Relaxed structures: Zn5STe4

In Zn5STe4, every Zn atom was replaced by Cd or Hg. Each began in the structure of Zn5STe4, and the atoms and the lattice relaxed within its symmetry.

Zn5STe4 (Imm2), relaxed in r2SCAN:
{"group": "Imm2", "cell": {"a": 4.227, "b": 21.162, "c": 5.941}, "sites": [["S", "2b", 0, 0.5, 0.2905], ["Te", "4d", 0, 0.0953, 0.2879], ["Te", "4d", 0, 0.3046, 0.2901], ["Zn", "2a", 0, 0, 0.9993], ["Zn", "4d", 0, 0.2006, 0.0501], ["Zn", "4d", 0, 0.4112, 0.052]]}

Cd5STe4 (Imm2), relaxed in r2SCAN:
{"group": "Imm2", "cell": {"a": 4.54, "b": 22.765, "c": 6.39}, "sites": [["Cd", "2a", 0, 0, 0.9991], ["Cd", "4d", 0, 0.2009, 0.052], ["Cd", "4d", 0, 0.4102, 0.0499], ["S", "2b", 0, 0.5, 0.2922], ["Te", "4d", 0, 0.0952, 0.287], ["Te", "4d", 0, 0.3047, 0.2905]]}
